Relaxed surfaces of Ba2ZnN2 (I4/mmm)

Miller indices refer to the conventional cell with roughly a = 4.2 Å, c = 13.1 Å. A slab's termination, or an adsorbate's site, needn't be the most stable one. Unless it was free, the lattice is the bulk crystal's, which may come from another functional.

A (110) slab (6 Ba, 6 N and 3 Zn atoms), relaxed in RPBE:
15
Lattice="6.0282 0 0 -3.0141 6.5348 0 0 0 21.8282" pbc="T T F"
Zn 0 0 7.924
N 0 1.864 8.049
Ba 3.014 2.129 7.955
Ba 0 4.406 7.955
N 3.014 4.671 8.049
Zn 3.014 0 10.914
N 3.014 1.86 10.914
Ba 0 2.007 10.914
Ba 3.014 4.528 10.914
N 0 4.675 10.914
N 0 1.864 13.779
N 3.014 4.671 13.779
Zn 0 0 13.905
Ba 3.014 2.129 13.873
Ba 0 4.406 13.873

A (110) slab with C added as an adsorbate (6 Ba, 1 C, 6 N and 3 Zn atoms), relaxed in RPBE with the first 10 atoms held:
16
Lattice="6.0282 0 0 -3.0141 6.5348 0 0 0 21.8282" pbc="T T F"
Zn 0 0 6.674
Ba 3.014 2.129 6.705
Ba 0 4.406 6.705
N 0 1.864 6.799
N 3.014 4.671 6.799
Zn 3.014 0 9.664
N 3.014 1.86 9.664
Ba 0 2.007 9.664
Ba 3.014 4.528 9.664
N 0 4.675 9.664
N 3.381 4.697 12.466
Ba -0.037 4.982 12.474
Zn 2.758 6.436 12.868
Ba 3.348 2.51 13.525
C 0.545 1.614 13.727
N 0.239 2.732 14.09

A (110) slab with C added as an adsorbate (6 Ba, 1 C, 6 N and 3 Zn atoms), relaxed in RPBE with the first 10 atoms held:
16
Lattice="6.0282 0 0 -3.0141 6.5348 0 0 0 21.8282" pbc="T T F"
Zn 0 0 6.674
Ba 3.014 2.129 6.705
Ba 0 4.406 6.705
N 0 1.864 6.799
N 3.014 4.671 6.799
Zn 3.014 0 9.664
N 3.014 1.86 9.664
Ba 0 2.007 9.664
Ba 3.014 4.528 9.664
N 0 4.675 9.664
Ba -0.083 5.033 12.484
N 3.299 4.991 12.615
Zn -0.079 0.316 12.912
Ba 3.134 3.108 14.234
C 0.539 3.894 15.387
N -0.622 4.077 15.502

A (110) slab with C added as an adsorbate (6 Ba, 1 C, 6 N and 3 Zn atoms, net moment 0.2 μB), relaxed in RPBE with the first 10 atoms held:
16
Lattice="6.0282 0 0 -3.0141 6.5348 0 0 0 21.8282" pbc="T T F"
Zn 0 0 6.674
Ba 3.014 2.129 6.705
Ba 0 4.406 6.705
N 0 1.864 6.799
N 3.014 4.671 6.799
Zn 3.014 0 9.664
N 3.014 1.86 9.664
Ba 0 2.007 9.664
Ba 3.014 4.528 9.664
N 0 4.675 9.664
Ba 3.239 1.75 12.505
N -0.229 2.148 12.456
N 2.846 4.375 12.682
Ba -0.173 4.538 12.747
C 2.556 5.41 13.258
Zn 0.413 0.709 13.491
